Relaxed structures: Fm-3m Cs2PbCl6(111) on Fd-3m Si(111)

1 cell of Cs2PbCl6(111) on 4 of Si(111), with [1-10] along [10-1]; the film is strained by +4.7% and +4.7% in the plane and −2.3% along its normal. The learned potential PET-MAD placed the film on the substrate, for up to three pairs of terminations. DFT then relaxed up to 6 Å on each side of the interface, with the rest of the substrate held and the rest of the film rigid, and the same atoms of each slab alone.

The interface (24 Cl, 8 Cs, 4 H, 4 Pb and 64 Si atoms), relaxed in r2SCAN+rVV10:
104
Lattice="7.6806 0 0 -3.8403 6.6516 0 0 0 61.44" pbc="T T F"
H 0.012 0.006 6.557
H 3.852 0.006 6.557
H -1.909 3.332 6.557
H 1.932 3.332 6.557
Si 0.009 0.004 8.051
Si 3.849 0.004 8.051
Si -1.912 3.33 8.051
Si 1.929 3.33 8.051
Si 1.928 1.111 8.807
Si 5.768 1.111 8.807
Si 0.008 4.437 8.807
Si 3.848 4.437 8.807
Si 1.929 1.112 11.156
Si 5.77 1.112 11.156
Si 0.009 4.438 11.156
Si 3.85 4.438 11.156
Si 0.01 2.22 11.935
Si 3.85 2.22 11.935
Si -1.911 5.546 11.935
Si 1.93 5.546 11.935
Si 0 2.217 14.282
Si 3.84 2.217 14.282
Si -1.92 5.543 14.282
Si 1.92 5.543 14.282
Si 0 0 15.066
Si 3.84 0 15.066
Si -1.92 3.326 15.066
Si 1.92 3.326 15.066
Si 0 0 17.418
Si 3.84 0 17.418
Si -1.92 3.326 17.418
Si 1.92 3.326 17.418
Si 1.92 1.109 18.202
Si 5.76 1.109 18.202
Si 0 4.434 18.202
Si 3.84 4.434 18.202
Si 1.92 1.109 20.553
Si 5.76 1.109 20.553
Si 0 4.434 20.553
Si 3.84 4.434 20.553
Si 0 2.217 21.337
Si 3.84 2.217 21.337
Si -1.92 5.543 21.337
Si 1.92 5.543 21.337
Si 0 2.217 23.689
Si 3.84 2.217 23.689
Si -1.92 5.543 23.689
Si 1.92 5.543 23.689
Si 0 0 24.473
Si 3.84 0 24.473
Si -1.92 3.326 24.473
Si 1.92 3.326 24.473
Si -0.001 0.006 26.833
Si 3.839 0.001 26.821
Si -1.912 3.321 26.831
Si 1.913 3.321 26.831
Si 1.927 1.103 27.625
Si 5.751 1.103 27.622
Si 0 4.446 27.621
Si 3.841 4.431 27.601
Si 1.837 1.156 29.984
Si 5.833 1.154 29.982
Si -0.001 4.355 29.98
Si 3.842 4.428 29.966
Si 3.836 2.185 30.68
Si -1.902 5.559 30.671
Si 1.904 5.556 30.664
Si -0.008 2.228 30.969
Cl 3.837 2.22 32.825
Cl -1.952 5.52 32.816
Cl 1.987 5.508 32.807
Cs 0.17 1.908 34.474
Pb 0.097 6.467 35.444
Cl 5.763 0.947 36.928
Cl 0.258 4.283 36.861
Cl 2.05 0.733 37.002
Cs 3.975 4.201 37.328
Cl 2.184 3.122 40.073
Cl 5.8 3.193 40.076
Cl 3.93 6.295 40.068
Cs 0.131 6.423 40.122
Pb 3.971 4.206 41.528
Cs 0.132 1.987 42.936
Cl 4.014 2.117 42.986
Cl 2.14 5.215 42.985
Cl -1.923 5.291 42.984
Cl 6.024 0.905 45.925
Cl 1.96 0.976 45.928
Cl 0.09 4.078 45.92
Cs 3.971 4.205 45.974
Pb 0.131 1.989 47.38
Cl -1.7 2.997 48.837
Cl 1.918 3.074 48.836
Cs 0.132 6.421 48.788
Cl -3.666 6.551 48.838
Cl 3.948 1.849 51.818
Cs 0.133 1.991 51.834
Cl -1.654 5.367 51.82
Cl 1.938 5.406 51.822
Pb 0.129 6.426 53.312
Cs 3.978 4.202 54.521
Cl 2.131 0.81 54.722
Cl 5.782 0.854 54.724
Cl 0.147 4.319 54.732

The strained slab of Fm-3m Cs2PbCl6(111) alone (24 Cl, 8 Cs and 4 Pb atoms), relaxed in r2SCAN+rVV10:
36
Lattice="7.6806 0 0 -3.8403 6.6516 0 0 0 33.6" pbc="T T F"
Cl 3.978 1.888 6.549
Cl -1.673 5.348 6.551
Cl 1.996 5.375 6.554
Cs 0.156 1.987 6.773
Pb 0.153 6.422 7.95
Cs 3.999 4.196 9.416
Cl 2.186 0.794 9.453
Cl 5.781 0.825 9.454
Cl 0.169 4.346 9.455
Cl 2.21 3.111 12.41
Cl 5.826 3.182 12.414
Cl 3.956 6.284 12.406
Cs 0.157 6.411 12.459
Pb 3.997 4.195 13.866
Cs 0.158 1.976 15.274
Cl 4.04 2.106 15.324
Cl 2.166 5.203 15.322
Cl -1.897 5.28 15.321
Cl 6.05 0.894 18.262
Cl 1.986 0.965 18.265
Cl 0.116 4.067 18.257
Cs 3.997 4.194 18.311
Pb 0.156 1.978 19.717
Cs 0.158 6.41 21.125
Cl -1.675 2.986 21.174
Cl 1.944 3.062 21.173
Cl -3.64 6.54 21.175
Cl 3.974 1.838 24.155
Cs 0.159 1.98 24.172
Cl -1.628 5.355 24.157
Cl 1.964 5.395 24.159
Pb 0.155 6.414 25.649
Cs 4.004 4.191 26.858
Cl 2.157 0.799 27.06
Cl 5.808 0.843 27.061
Cl 0.173 4.308 27.07
